Relaxed point defects in Pd9Si2 (Pnma)

Each is one defect in a periodic cell, named by the atoms that it adds and removes. Nearby atoms may have rearranged, and its site needn't be the most stable one. Unless it was free, the lattice is the bulk crystal's, which may come from another functional.

One interstitial O atom (OPd72Si16), relaxed in PBEsol with the lattice free:
89
Lattice="9.0275 7.4446 0.0134 0.0141 -7.4446 9.4035 18.0833 -14.8892 18.8339" pbc="T T T"
Pd 9.886 4.166 2.997
O 2.52 -1.863 3.249
Pd 3.544 -0.159 3.853
Pd 9.556 1.837 4.415
Pd 12.2 1.775 5.399
Pd 5.53 -4.162 5.592
Pd 1.651 -3.325 5.853
Pd 4.046 -1.863 6.226
Si 6.54 -1.863 6.38
Pd 8.098 0.487 6.407
Si 10.191 1.844 6.698
Si 5.72 -5.595 7.418
Pd 3.609 -4.212 7.692
Si 11.067 -1.863 7.713
Pd 12.634 0.486 7.735
Pd 8.562 -1.863 7.843
Pd 6.173 -3.295 8.269
Pd 15.22 -0.43 8.273
Pd 10.045 -4.144 8.528
Pd 10.045 0.417 8.528
Pd 7.706 -5.589 8.764
Pd 13.051 -1.863 9.039
Pd 5.059 -5.578 9.694
Pd 10.384 -1.863 10.003
Pd 8.029 -7.873 10.282
Pd 8.034 -3.306 10.271
Pd 2.866 -6.992 10.534
Pd 11.894 -4.179 10.548
Pd 9.504 -5.607 10.941
Pd 5.44 -7.919 11.107
Si 7.012 -5.573 11.083
Pd 14.468 -3.253 11.121
Si 12.506 -1.863 11.253
Si 7.804 -9.308 12.109
Pd 9.957 -7.947 12.402
Si 11.517 -5.663 12.431
Pd 18.985 -3.224 12.415
Pd 14.075 -5.664 12.587
Pd 7.388 -7.021 12.965
Pd 16.415 -4.15 12.978
Pd 12.544 -7.882 13.219
Pd 12.586 -3.567 13.27
Pd 5.805 -9.308 13.465
Pd 18.598 -5.564 13.832
Pd 8.481 -9.308 14.381
Pd 21.242 -5.502 14.816
Pd 14.573 -11.57 15.008
Pd 14.573 -7.046 15.008
Pd 10.667 -10.72 15.245
Pd 10.667 -7.896 15.245
Pd 19.72 -7.847 15.283
Pd 13.069 -9.308 15.626
Pd 8.112 -11.659 15.81
Si 15.591 -9.308 15.791
Pd 17.155 -6.959 15.812
Si 19.233 -5.571 16.115
Si 14.761 -13.021 16.835
Pd 12.648 -11.657 17.138
Si 20.12 -9.308 17.137
Pd 21.678 -6.959 17.122
Pd 17.623 -9.308 17.267
Pd 15.234 -10.741 17.677
Pd 24.242 -7.877 17.699
Pd 19.087 -11.598 17.942
Pd 19.087 -7.018 17.942
Pd 16.747 -13.027 18.181
Pd 22.064 -9.308 18.528
Pd 14.1 -13.038 19.111
Pd 19.409 -9.308 19.448
Pd 17.076 -15.31 19.688
Pd 17.071 -10.743 19.699
Pd 11.924 -14.473 19.926
Pd 20.951 -11.587 19.939
Pd 18.546 -13.009 20.358
Pd 14.497 -15.396 20.502
Si 16.053 -13.043 20.5
Pd 23.524 -10.664 20.515
Si 21.391 -9.308 20.799
Si 16.867 -16.753 21.515
Pd 18.942 -15.338 21.817
Si 20.559 -12.953 21.848
Pd 23.116 -12.952 22.004
Pd 16.446 -14.463 22.389
Pd 25.473 -11.598 22.403
Pd 21.586 -10.734 22.636
Pd 14.901 -16.753 22.872
Pd 17.553 -16.753 23.812
Pd 23.614 -14.454 24.426
Pd 17.169 -19.102 25.216
